Relaxed structures from a DFT study of these cases:
- (2,4-dimethylpentadienyl)(ethylcyclopentadienyl)ruthenium adsorbed on a full inhibitor layer of butanal (bound by butanal → C4H8O*; 0.9 per nm²) on amorphous Si3N4 with 4.3 NH2 and 4.3 NH per nm²
- the reaction N-H* + Ru(EtCp)(dmpd) → N-Ru(EtCp)* + Hdmpd (Ru(EtCp)(dmpd) = (2,4-dimethylpentadienyl)(ethylcyclopentadienyl)ruthenium) at a full inhibitor layer of butanal (bound by butanal → C4H8O*; 0.9 per nm²) on amorphous Si3N4 with 4.3 NH2 and 4.3 NH per nm²
- the reaction N-H* + Ru(EtCp)(dmpd) → N-Ru(dmpd)* + EtCpH (Ru(EtCp)(dmpd) = (2,4-dimethylpentadienyl)(ethylcyclopentadienyl)ruthenium) at a full inhibitor layer of butanal (bound by butanal → C4H8O*; 0.9 per nm²) on amorphous Si3N4 with 4.3 NH2 and 4.3 NH per nm²
- the reaction N-[C4H8O]* + Ru(EtCp)(dmpd) → N-Ru(EtCp)* + [C4H8O]dmpd* (Ru(EtCp)(dmpd) = (2,4-dimethylpentadienyl)(ethylcyclopentadienyl)ruthenium) at a full inhibitor layer of butanal (bound by butanal → C4H8O*; 0.9 per nm²) on amorphous Si3N4 with 4.3 NH2 and 4.3 NH per nm²

They can include metastable forms and reference structures, such as a clean host or a free molecule. Learned potentials proposed many of the starting structures, and made any amorphous part.

A slab (C18H56N46ORuSi31), relaxed in r2SCAN+rVV10 with the first 39 atoms held:
153
Lattice="10.7284 0 0 0.5929 10.8538 0 0 0 27.5" pbc="T T F"
H 2.188 4.547 6
H 5.754 2.33 6.18
H 10.494 4.261 6.169
H 3.997 7.335 6.398
H 6.981 8.052 6.417
H 3.483 2.948 6.589
H 6.258 10.457 6.727
H 5.228 4.859 6.786
Si 1.007 4.577 6.898
H 1.956 8.568 7.009
H 10.335 1.802 7.178
N 3.734 6.919 7.282
Si 5.192 1.868 7.478
N 3.711 2.662 7.536
N 8.811 6.255 7.483
H 2.967 10.382 7.474
N 5.474 0.144 7.553
H 8.732 0.884 7.605
H 11.187 8.916 7.608
N 0.959 6.191 7.706
Si 7.428 7.49 7.714
N 8.138 0.096 7.828
Si 4.791 5.75 7.882
Si 2.231 7.385 7.867
N 10.335 8.554 8.019
N 1.193 3.546 8.275
Si 10.277 6.88 8.401
N 3.258 10.443 8.433
Si 10.619 2.415 8.501
N 6.178 6.616 8.522
Si 6.697 0.455 8.707
N 6.376 2.136 8.839
Si 2.889 3.427 8.774
Si 9.291 9.658 8.783
Si 8.696 4.95 8.914
N 7.897 8.588 8.904
N 9.094 3.269 8.985
N 3.942 4.813 9.137
N 2.371 7.853 9.543
Si 2.247 0.798 9.614
N 0.537 1.125 9.59
Si 3.469 9.264 9.633
Si 7.502 3.027 9.833
N 9.792 5.99 9.792
N 7.274 4.74 9.888
N 3.075 2.26 9.998
N 4.977 8.663 9.964
Si 6.629 8.936 10.011
Si 6.392 6.182 10.207
N 7.128 10.543 10.315
N 9.729 10.492 10.32
Si 3.897 5.088 10.821
N 3.365 10.551 10.821
Si 10.572 0.237 11.004
Si 1.975 7.093 11.127
N 6.886 7.615 11.129
N 4.982 6.269 11.22
N 2.289 5.362 11.305
N 7.821 2.448 11.443
Si 10.025 5.774 11.449
Si 8.446 10.335 11.455
Si 3.664 2.464 11.617
N 4.654 3.793 11.567
Si 4.788 7.946 11.583
N 10.509 4.148 11.801
N 0.393 7.071 11.816
N 0.89 9.697 12.044
N 3.091 8.017 12.089
N 8.879 8.818 12.146
N 4.773 1.278 12.197
Si 4.39 10.734 12.247
N 10.541 1.411 12.282
Si 9.464 2.785 12.265
H 5.146 3.996 12.431
Si 1.424 4.278 12.402
Si 6.49 1.752 12.513
N 8.665 6.032 12.464
Si 7.86 7.524 12.524
Si 10.492 8.509 12.535
N 2.252 2.761 12.599
N 5.241 9.299 12.6
N 7.426 0.365 12.867
Si 2.313 9.336 12.967
H 8.555 5.376 13.227
N 2.412 0.054 13.315
Si 1.325 1.436 13.269
H 5.878 9.194 13.385
H 7.871 10.627 13.674
N 6.259 2.874 13.781
N 9.094 3.194 13.918
N 1.222 4.868 14.026
H 5.14 5.257 14.065
H 0.736 5.754 14.119
N 7.162 7.793 14.08
H 7.078 3.339 14.152
O 10.336 8.335 14.192
H 9.855 3.745 14.309
H 8.948 2.389 14.519
H 5.546 2.69 14.467
H 2.119 7.609 14.53
N 1.915 8.601 14.484
H 2.054 4.88 14.605
H 6.664 7.057 14.573
H 7.91 8.101 14.696
N 0.892 1.64 14.927
C 4.585 5.451 14.971
H 4.501 7.686 15.038
C 0.624 8.892 15.035
H 11.227 9.984 15.041
H 0.639 2.572 15.227
H 1.609 1.274 15.54
H 7.865 4.738 15.549
C 4.268 6.735 15.491
H 4.103 3.392 15.718
C 4.063 4.462 15.857
H 7.163 2.653 16.438
H 0.761 7.297 16.44
C 11.164 8.345 16.44
C 7.635 5.291 16.457
H 8.278 6.15 16.594
C 3.551 6.533 16.716
H 10.093 8.345 16.668
C 3.408 5.127 16.942
Ru 5.56 5.729 16.946
H 10.469 0.24 16.966
H 2.192 9.379 17.107
H 3.154 7.314 17.347
C 7.268 2.982 17.473
H 7.569 7.542 17.524
C 1.188 9.161 17.489
H 2.998 2.405 17.597
C 7.22 4.484 17.559
H 1.551 4.445 17.686
H 8.237 2.617 17.831
C 11.205 10.463 17.846
C 6.553 7.406 17.87
H 5.996 8.337 17.941
C 2.595 4.497 18.027
H 6.487 2.507 18.069
H 10.221 10.259 18.278
C 3.06 3.105 18.433
H 1.318 8.561 18.395
H 0.455 0.186 18.577
C 6.636 5.07 18.724
H 4.099 3.131 18.768
H 2.592 5.163 18.895
C 6.226 6.431 18.863
H 2.444 2.708 19.24
H 6.261 4.378 19.474
H 4.604 7.558 19.701
C 5.304 6.776 20.001
H 4.734 5.911 20.345
H 5.88 7.162 20.848

A slab (C18H56N46ORuSi31), relaxed in r2SCAN+rVV10 with the first 39 atoms held:
153
Lattice="10.7284 0 0 0.5929 10.8538 0 0 0 27.5" pbc="T T F"
H 2.188 4.547 6
H 5.754 2.33 6.18
H 10.494 4.261 6.169
H 3.997 7.335 6.398
H 6.981 8.052 6.417
H 3.483 2.948 6.589
H 6.258 10.457 6.727
H 5.228 4.859 6.786
Si 1.007 4.577 6.898
H 1.956 8.568 7.009
H 10.335 1.802 7.178
N 3.734 6.919 7.282
Si 5.192 1.868 7.478
N 3.711 2.662 7.536
N 8.811 6.255 7.483
H 2.967 10.382 7.474
N 5.474 0.144 7.553
H 8.732 0.884 7.605
H 11.187 8.916 7.608
N 0.959 6.191 7.706
Si 7.428 7.49 7.714
N 8.138 0.096 7.828
Si 4.791 5.75 7.882
Si 2.231 7.385 7.867
N 10.335 8.554 8.019
N 1.193 3.546 8.275
Si 10.277 6.88 8.401
N 3.258 10.443 8.433
Si 10.619 2.415 8.501
N 6.178 6.616 8.522
Si 6.697 0.455 8.707
N 6.376 2.136 8.839
Si 2.889 3.427 8.774
Si 9.291 9.658 8.783
Si 8.696 4.95 8.914
N 7.897 8.588 8.904
N 9.094 3.269 8.985
N 3.942 4.813 9.137
N 2.371 7.853 9.543
Si 2.231 0.8 9.61
N 0.52 1.12 9.594
Si 3.456 9.267 9.638
Si 7.497 3.033 9.836
N 9.793 5.992 9.789
N 7.274 4.749 9.891
N 3.065 2.263 10.001
N 4.972 8.682 9.957
Si 6.619 8.944 9.985
Si 6.38 6.187 10.205
N 9.732 10.444 10.333
N 7.132 10.54 10.316
Si 3.896 5.083 10.824
N 3.322 10.554 10.821
Si 10.561 0.221 11.017
Si 1.997 7.104 11.136
N 6.846 7.646 11.141
N 4.967 6.277 11.193
N 2.292 5.366 11.309
Si 10.046 5.781 11.445
N 7.8 2.468 11.451
Si 8.442 10.284 11.46
Si 3.647 2.46 11.626
N 4.638 3.796 11.609
Si 4.828 7.955 11.587
N 10.518 4.145 11.776
N 0.411 7.075 11.811
N 3.118 8.045 12.095
N 0.867 9.694 12.101
N 4.752 1.26 12.181
N 8.86 8.779 12.195
Si 4.345 10.731 12.245
N 10.498 1.409 12.28
Si 9.452 2.805 12.253
Si 1.424 4.269 12.394
Si 6.466 1.751 12.514
H 5.047 4.026 12.512
N 8.71 6.043 12.481
Si 7.821 7.475 12.541
N 2.227 2.737 12.608
Si 10.484 8.479 12.573
N 5.231 9.31 12.662
N 7.323 0.297 12.83
H 6.192 9.595 12.833
Si 2.3 9.325 13.004
H 8.455 5.28 13.097
N 2.39 0.05 13.325
Si 1.279 1.415 13.274
H 8.128 10.785 13.744
N 6.272 2.829 13.829
N 9.091 3.296 13.885
H 7.076 3.413 14.029
N 1.236 4.866 14.015
N 6.911 7.367 13.985
H 0.81 5.78 14.125
H 6.143 7.989 14.189
O 10.378 8.255 14.218
H 9.865 3.83 14.274
H 8.798 2.582 14.539
H 2.199 7.565 14.517
N 1.963 8.553 14.52
H 2.039 4.775 14.623
H 5.923 2.413 14.689
H 7.437 7.146 14.818
N 0.775 1.547 14.907
H 3.948 1.794 14.853
C 0.662 8.777 15.089
H 0.217 2.338 15.187
H 11.245 9.863 15.165
H 6.822 9.876 15.291
H 1.516 1.395 15.579
H 7.683 0.034 15.696
H 4.854 4.214 15.725
C 3.91 1.637 15.921
C 7.335 10.474 16.039
H 3.928 10.333 16.06
H 8.119 1.631 16.388
H 0.774 7.071 16.355
C 0.483 8.125 16.449
H 3.297 4.545 16.453
C 3.56 0.405 16.571
C 4.283 4.103 16.651
H 10.142 8.141 16.684
C 4.063 2.646 16.925
H 5.814 8.447 16.908
H 0.16 0.021 17.102
Ru 5.557 0.984 17.211
C 7.463 2.029 17.151
H 7.493 3.114 17.209
H 2.314 8.905 17.259
C 7.223 9.99 17.378
H 5.055 5.932 17.507
H 7.314 7.861 17.623
C 1.267 8.808 17.566
C 6.571 8.665 17.664
C 4.943 4.882 17.781
C 0.698 10.174 17.938
C 3.511 0.657 17.974
H 5.933 4.481 18.003
C 3.824 2.032 18.19
H 10.375 10.088 18.226
C 7.32 1.359 18.405
H 1.26 8.16 18.448
C 7.603 10.821 18.475
H 6.097 8.64 18.647
H 4.35 4.84 18.697
H 3.866 10.787 18.74
H 1.239 10.618 18.775
H 3.876 2.523 19.151
H 7.037 3.158 19.543
H 7.4 10.427 19.468
C 7.363 2.129 19.697
H 8.391 2.167 20.072
H 6.737 1.678 20.468

A slab (C18H56N46ORuSi31), relaxed in r2SCAN+rVV10 with the first 39 atoms held:
153
Lattice="10.7284 0 0 0.5929 10.8538 0 0 0 27.5" pbc="T T F"
H 2.188 4.547 6
H 5.754 2.33 6.18
H 10.494 4.261 6.169
H 3.997 7.335 6.398
H 6.981 8.052 6.417
H 3.483 2.948 6.589
H 6.258 10.457 6.727
H 5.228 4.859 6.786
Si 1.007 4.577 6.898
H 1.956 8.568 7.009
H 10.335 1.802 7.178
N 3.734 6.919 7.282
Si 5.192 1.868 7.478
N 3.711 2.662 7.536
N 8.811 6.255 7.483
H 2.967 10.382 7.474
N 5.474 0.144 7.553
H 8.732 0.884 7.605
H 11.187 8.916 7.608
N 0.959 6.191 7.706
Si 7.428 7.49 7.714
N 8.138 0.096 7.828
Si 4.791 5.75 7.882
Si 2.231 7.385 7.867
N 10.335 8.554 8.019
N 1.193 3.546 8.275
Si 10.277 6.88 8.401
N 3.258 10.443 8.433
Si 10.619 2.415 8.501
N 6.178 6.616 8.522
Si 6.697 0.455 8.707
N 6.376 2.136 8.839
Si 2.889 3.427 8.774
Si 9.291 9.658 8.783
Si 8.696 4.95 8.914
N 7.897 8.588 8.904
N 9.094 3.269 8.985
N 3.942 4.813 9.137
N 2.371 7.853 9.543
Si 2.232 0.8 9.61
N 0.52 1.121 9.595
Si 3.458 9.266 9.637
Si 7.496 3.033 9.837
N 9.794 5.993 9.791
N 7.275 4.749 9.892
N 3.063 2.264 10.003
N 4.974 8.681 9.954
Si 6.619 8.945 9.985
Si 6.381 6.186 10.204
N 9.728 10.449 10.334
N 7.13 10.541 10.317
Si 3.895 5.083 10.823
N 3.326 10.554 10.82
Si 10.559 0.223 11.016
Si 1.995 7.103 11.134
N 6.846 7.646 11.139
N 4.969 6.275 11.193
N 2.29 5.365 11.306
Si 10.045 5.784 11.447
N 7.798 2.468 11.454
Si 8.439 10.289 11.464
Si 3.644 2.46 11.628
N 4.634 3.796 11.611
Si 4.831 7.953 11.584
N 10.515 4.146 11.778
N 0.411 7.078 11.819
N 3.122 8.043 12.083
N 0.87 9.693 12.087
N 4.75 1.261 12.185
N 8.858 8.782 12.196
Si 4.347 10.73 12.244
N 10.499 1.409 12.283
Si 9.451 2.804 12.255
Si 1.422 4.268 12.392
Si 6.463 1.754 12.518
H 5.045 4.027 12.513
N 8.71 6.045 12.485
Si 7.819 7.477 12.541
N 2.225 2.736 12.611
Si 10.483 8.488 12.576
N 5.232 9.308 12.66
N 7.322 0.302 12.837
H 6.19 9.591 12.847
Si 2.302 9.32 12.989
H 8.45 5.278 13.095
N 2.39 0.042 13.321
Si 1.281 1.41 13.278
N 6.261 2.836 13.83
H 8.104 10.784 13.754
N 9.09 3.291 13.888
H 7.064 3.415 14.043
N 1.234 4.875 14.009
N 6.904 7.366 13.981
H 0.782 5.779 14.104
H 6.142 7.989 14.199
O 10.368 8.299 14.225
H 9.867 3.817 14.283
H 2.189 7.524 14.448
H 8.794 2.573 14.536
N 1.967 8.513 14.484
H 2.049 4.832 14.606
H 5.892 2.426 14.683
H 7.414 7.09 14.807
N 0.793 1.528 14.916
H 4.02 1.576 14.923
C 0.689 8.747 15.094
H 0.236 2.307 15.227
H 0.576 9.832 15.23
H 7.308 9.58 15.42
H 1.523 1.323 15.586
H 7.957 0.011 15.732
H 4.221 9.949 15.868
C 4.003 1.298 15.966
H 4.578 3.961 16.02
C 7.693 10.322 16.116
H 8.128 1.711 16.315
H 0.627 6.965 16.272
C 0.521 8.048 16.428
C 4.36 10.833 16.474
H 2.076 3.977 16.563
H 10.221 8.22 16.76
H 7.239 3.117 17.033
C 4.186 3.687 17.004
C 7.41 2.042 17.053
C 4.065 2.198 17.083
H 2.908 5.451 17.094
Ru 5.707 0.719 17.212
C 2.836 4.37 17.243
H 6.508 8.157 17.158
H 2.522 8.314 17.157
C 1.501 8.532 17.486
C 7.662 9.93 17.488
H 1.437 9.623 17.562
H 4.91 4.047 17.742
C 3.676 0.065 17.892
H 8.09 7.861 17.875
C 7.232 8.542 17.878
C 3.861 1.427 18.265
H 2.485 4.192 18.261
C 7.38 1.448 18.354
C 7.308 0.031 18.521
H 4.097 10.093 18.567
H 1.305 6.81 18.791
C 1.237 7.9 18.846
H 6.78 8.515 18.871
H 10.962 8.149 19.203
H 3.86 1.816 19.274
H 6.741 3.234 19.354
H 7.766 10.533 19.541
C 7.272 2.309 19.583
H 1.951 8.241 19.598
H 8.27 2.588 19.936
H 6.752 1.801 20.397

A slab (C4H36N46OSi31), relaxed in r2SCAN+rVV10 with the first 39 atoms held:
118
Lattice="10.7284 0 0 0.5929 10.8538 0 0 0 27.5" pbc="T T F"
H 2.188 4.547 6
H 5.754 2.33 6.18
H 10.494 4.261 6.169
H 3.997 7.335 6.398
H 6.981 8.052 6.417
H 3.483 2.948 6.589
H 6.258 10.457 6.727
H 5.228 4.859 6.786
Si 1.007 4.577 6.898
H 1.956 8.568 7.009
H 10.335 1.802 7.178
N 3.734 6.919 7.282
Si 5.192 1.868 7.478
N 3.711 2.662 7.536
N 8.811 6.255 7.483
H 2.967 10.382 7.474
N 5.474 0.144 7.553
H 8.732 0.884 7.605
H 11.187 8.916 7.608
N 0.959 6.191 7.706
Si 7.428 7.49 7.714
N 8.138 0.096 7.828
Si 4.791 5.75 7.882
Si 2.231 7.385 7.867
N 10.335 8.554 8.019
N 1.193 3.546 8.275
Si 10.277 6.88 8.401
N 3.258 10.443 8.433
Si 10.619 2.415 8.501
N 6.178 6.616 8.522
Si 6.697 0.455 8.707
N 6.376 2.136 8.839
Si 2.889 3.427 8.774
Si 9.291 9.658 8.783
Si 8.696 4.95 8.914
N 7.897 8.588 8.904
N 9.094 3.269 8.985
N 3.942 4.813 9.137
N 2.371 7.853 9.543
Si 2.232 0.8 9.609
N 0.521 1.127 9.601
Si 3.457 9.266 9.64
Si 7.495 3.033 9.838
N 9.799 5.988 9.795
N 7.274 4.748 9.892
N 4.975 8.681 9.949
N 3.065 2.263 9.999
Si 6.62 8.945 9.986
Si 6.382 6.186 10.205
N 7.131 10.542 10.318
N 9.727 10.456 10.331
Si 3.888 5.092 10.816
N 3.325 10.557 10.822
Si 10.558 0.225 11.016
Si 1.993 7.105 11.133
N 6.846 7.646 11.141
N 4.97 6.274 11.194
N 2.281 5.369 11.287
N 7.79 2.461 11.454
Si 10.048 5.779 11.458
Si 8.442 10.29 11.463
Si 3.648 2.461 11.619
N 4.634 3.801 11.598
Si 4.832 7.955 11.58
N 10.524 4.142 11.812
N 0.414 7.075 11.834
N 3.126 8.049 12.068
N 0.873 9.694 12.078
N 4.748 1.261 12.175
N 8.863 8.782 12.187
Si 4.344 10.732 12.247
N 10.491 1.405 12.295
Si 9.438 2.809 12.264
Si 1.448 4.291 12.412
Si 6.454 1.744 12.516
H 5.032 4.079 12.486
N 8.705 6.042 12.484
Si 7.823 7.479 12.542
N 2.237 2.741 12.605
Si 10.486 8.492 12.58
N 5.231 9.311 12.652
N 7.335 0.307 12.842
H 6.188 9.587 12.847
Si 2.306 9.317 12.98
H 8.485 5.284 13.122
N 2.382 0.049 13.328
Si 1.286 1.431 13.253
H 8.083 10.758 13.754
N 6.224 2.736 13.89
N 8.994 3.282 13.876
N 1.468 4.994 13.993
N 6.924 7.395 13.992
H 6.787 3.548 14.089
H 0.813 5.746 14.168
H 6.159 8.014 14.211
O 10.352 8.342 14.234
H 5.318 2.755 14.329
H 8.474 2.62 14.439
H 9.806 3.591 14.399
H 2.197 7.495 14.428
N 1.963 8.483 14.447
H 1.434 4.317 14.746
H 7.446 7.142 14.819
N 0.784 1.808 14.863
H 10.583 1.511 15.12
C 0.71 8.742 15.082
H 0.625 9.83 15.221
H 1.434 1.533 15.587
H 0.511 6.966 16.237
C 0.557 8.046 16.421
H 2.332 10.297 16.691
H 10.316 8.336 16.839
H 2.606 7.899 17.051
C 1.681 8.362 17.405
C 1.92 9.855 17.601
H 0.991 10.379 17.847
H 1.443 7.895 18.366
H 2.629 10.038 18.409

A slab (C4H36N46OSi31), relaxed in r2SCAN+rVV10 with the first 39 atoms held:
118
Lattice="10.7284 0 0 0.5929 10.8538 0 0 0 27.5" pbc="T T F"
H 2.188 4.547 6
H 5.754 2.33 6.18
H 10.494 4.261 6.169
H 3.997 7.335 6.398
H 6.981 8.052 6.417
H 3.483 2.948 6.589
H 6.258 10.457 6.727
H 5.228 4.859 6.786
Si 1.007 4.577 6.898
H 1.956 8.568 7.009
H 10.335 1.802 7.178
N 3.734 6.919 7.282
Si 5.192 1.868 7.478
N 3.711 2.662 7.536
N 8.811 6.255 7.483
H 2.967 10.382 7.474
N 5.474 0.144 7.553
H 8.732 0.884 7.605
H 11.187 8.916 7.608
N 0.959 6.191 7.706
Si 7.428 7.49 7.714
N 8.138 0.096 7.828
Si 4.791 5.75 7.882
Si 2.231 7.385 7.867
N 10.335 8.554 8.019
N 1.193 3.546 8.275
Si 10.277 6.88 8.401
N 3.258 10.443 8.433
Si 10.619 2.415 8.501
N 6.178 6.616 8.522
Si 6.697 0.455 8.707
N 6.376 2.136 8.839
Si 2.889 3.427 8.774
Si 9.291 9.658 8.783
Si 8.696 4.95 8.914
N 7.897 8.588 8.904
N 9.094 3.269 8.985
N 3.942 4.813 9.137
N 2.371 7.853 9.543
Si 2.238 0.797 9.614
N 0.525 1.119 9.598
Si 3.467 9.264 9.633
Si 7.499 3.029 9.833
N 9.8 5.983 9.793
N 7.273 4.74 9.884
N 3.064 2.263 10.001
N 4.98 8.67 9.959
Si 6.633 8.935 10.011
Si 6.396 6.183 10.203
N 7.131 10.541 10.32
N 9.722 10.457 10.342
Si 3.888 5.103 10.818
N 3.355 10.553 10.82
Si 10.558 0.226 11.016
Si 1.964 7.099 11.122
N 6.915 7.607 11.108
N 4.985 6.278 11.213
N 2.273 5.37 11.278
N 7.807 2.463 11.449
Si 10.034 5.775 11.455
Si 8.433 10.326 11.482
Si 3.654 2.471 11.619
N 4.63 3.812 11.587
Si 4.776 7.953 11.569
N 10.521 4.146 11.82
N 0.388 7.083 11.825
N 3.092 8.025 12.064
N 0.88 9.701 12.082
N 4.766 1.285 12.185
N 8.859 8.827 12.244
Si 4.39 10.739 12.237
N 10.514 1.41 12.287
Si 9.449 2.803 12.265
Si 1.448 4.296 12.411
Si 6.472 1.773 12.521
H 5.078 4.043 12.467
N 8.681 6.032 12.472
Si 7.843 7.502 12.526
N 2.245 2.753 12.611
Si 10.489 8.505 12.589
N 5.261 9.309 12.569
N 7.413 0.387 12.877
Si 2.324 9.33 12.968
Si 1.307 1.432 13.248
H 8.549 5.338 13.2
N 2.416 0.056 13.316
H 5.776 9.17 13.432
H 7.842 10.648 13.679
N 6.202 2.852 13.82
N 9.018 3.235 13.899
N 1.461 5.01 13.99
N 7.005 7.636 14.038
H 6.92 3.455 14.187
H 0.793 5.752 14.163
O 10.383 8.319 14.245
H 6.325 6.923 14.272
H 8.599 2.484 14.436
H 5.395 2.738 14.411
H 9.841 3.55 14.401
H 2.212 7.51 14.403
N 1.989 8.5 14.446
H 1.448 4.34 14.749
H 7.654 7.732 14.81
N 0.808 1.782 14.869
H 10.614 1.455 15.121
C 0.738 8.731 15.093
H 0.633 9.815 15.258
H 1.468 1.475 15.571
H 0.766 6.935 16.239
C 0.617 8.008 16.42
H 10.321 8.128 16.788
H 2.624 8.422 17.045
C 1.615 8.505 17.457
H 1.445 9.573 17.634
H 1.703 6.677 18.618
C 1.513 7.743 18.771
H 0.516 7.839 19.207
H 2.235 8.107 19.504

A slab (C18H56N46ORuSi31), relaxed in r2SCAN+rVV10 with the first 39 atoms held:
153
Lattice="10.7284 0 0 0.5929 10.8538 0 0 0 27.5" pbc="T T F"
H 2.188 4.547 6
H 5.754 2.33 6.18
H 10.494 4.261 6.169
H 3.997 7.335 6.398
H 6.981 8.052 6.417
H 3.483 2.948 6.589
H 6.258 10.457 6.727
H 5.228 4.859 6.786
Si 1.007 4.577 6.898
H 1.956 8.568 7.009
H 10.335 1.802 7.178
N 3.734 6.919 7.282
Si 5.192 1.868 7.478
N 3.711 2.662 7.536
N 8.811 6.255 7.483
H 2.967 10.382 7.474
N 5.474 0.144 7.553
H 8.732 0.884 7.605
H 11.187 8.916 7.608
N 0.959 6.191 7.706
Si 7.428 7.49 7.714
N 8.138 0.096 7.828
Si 4.791 5.75 7.882
Si 2.231 7.385 7.867
N 10.335 8.554 8.019
N 1.193 3.546 8.275
Si 10.277 6.88 8.401
N 3.258 10.443 8.433
Si 10.619 2.415 8.501
N 6.178 6.616 8.522
Si 6.697 0.455 8.707
N 6.376 2.136 8.839
Si 2.889 3.427 8.774
Si 9.291 9.658 8.783
Si 8.696 4.95 8.914
N 7.897 8.588 8.904
N 9.094 3.269 8.985
N 3.942 4.813 9.137
N 2.371 7.853 9.543
Si 2.236 0.797 9.616
N 0.522 1.115 9.596
Si 3.47 9.264 9.632
Si 7.501 3.03 9.826
N 9.796 5.988 9.792
N 7.273 4.74 9.885
N 3.056 2.265 10.009
N 4.983 8.668 9.959
Si 6.635 8.935 10.013
Si 6.398 6.183 10.203
N 9.72 10.447 10.345
N 7.129 10.542 10.323
Si 3.887 5.103 10.82
N 3.362 10.552 10.818
Si 10.557 0.221 11.016
Si 1.962 7.099 11.122
N 6.922 7.606 11.107
N 4.987 6.277 11.213
N 2.272 5.369 11.285
N 7.815 2.458 11.436
Si 10.032 5.776 11.451
Si 8.431 10.326 11.488
Si 3.639 2.474 11.632
N 4.617 3.812 11.594
Si 4.776 7.951 11.569
N 10.518 4.142 11.792
N 11.114 7.083 11.828
N 3.094 8.022 12.059
N 0.882 9.696 12.083
N 4.762 1.295 12.209
Si 9.457 2.797 12.248
Si 4.39 10.74 12.237
N 10.51 1.404 12.283
N 8.855 8.832 12.268
Si 1.433 4.29 12.408
Si 6.479 1.786 12.509
H 5.089 4.028 12.468
N 8.685 6.033 12.475
Si 7.841 7.501 12.531
N 2.231 2.751 12.631
Si 10.49 8.506 12.601
N 5.262 9.31 12.569
N 7.407 0.395 12.876
Si 2.329 9.327 12.963
H 8.549 5.339 13.2
N 2.415 0.052 13.312
Si 1.294 1.42 13.282
H 5.771 9.165 13.434
N 6.27 2.955 13.747
H 7.854 10.665 13.688
N 9.054 3.263 13.886
H 7.087 3.492 14.009
N 1.391 4.998 13.987
N 6.988 7.609 14.039
H 0.736 5.749 14.165
H 9.867 3.673 14.336
H 6.338 6.864 14.259
O 10.403 8.32 14.26
H 2.214 7.489 14.376
N 2.015 8.484 14.438
H 8.709 2.515 14.479
H 5.664 2.76 14.527
H 4 1.877 14.624
H 1.439 4.357 14.77
H 7.63 7.715 14.817
N 0.762 1.675 14.91
H 10.482 1.678 15.036
C 0.772 8.734 15.095
H 3.628 4.581 15.179
H 0.684 9.821 15.244
H 6.873 0.785 15.673
C 3.852 1.844 15.692
H 5.976 4.576 16.023
H 8.515 10.258 16.084
H 4.26 10.508 16.07
C 3.813 4.433 16.245
H 0.685 6.946 16.263
H 5.183 6.098 16.442
C 0.661 8.031 16.433
C 7.451 0.309 16.475
C 3.688 0.662 16.463
Ru 1.854 1.858 16.488
H 7.742 3.232 16.508
C 3.67 2.981 16.582
C 5.177 5.02 16.619
H 10.467 3.495 16.783
H 3.03 4.991 16.77
H 10.407 8.258 16.864
C 8.456 1.269 17.041
H 2.728 8.09 16.999
H 10.556 10.694 17.063
H 6.718 0.027 17.238
C 9.725 0.883 17.266
C 7.892 2.611 17.398
C 1.77 8.44 17.394
H 1.842 9.535 17.413
C 0.344 3.007 17.542
H 5.412 4.849 17.672
C 3.447 1.036 17.821
H 6.903 2.486 17.849
C 10.811 1.668 17.881
C 3.468 2.448 17.901
H 8.53 3.165 18.085
H 0.787 3.677 18.272
H 3.259 0.352 18.635
H 3.297 3.039 18.79
H 1.489 6.81 18.798
C 1.552 7.902 18.801
H 0.721 0.083 19.217
C 0.483 1.148 19.244
H 0.619 8.281 19.227
H 2.364 8.186 19.473
H 1.34 1.688 19.648
H 10.372 1.273 19.939
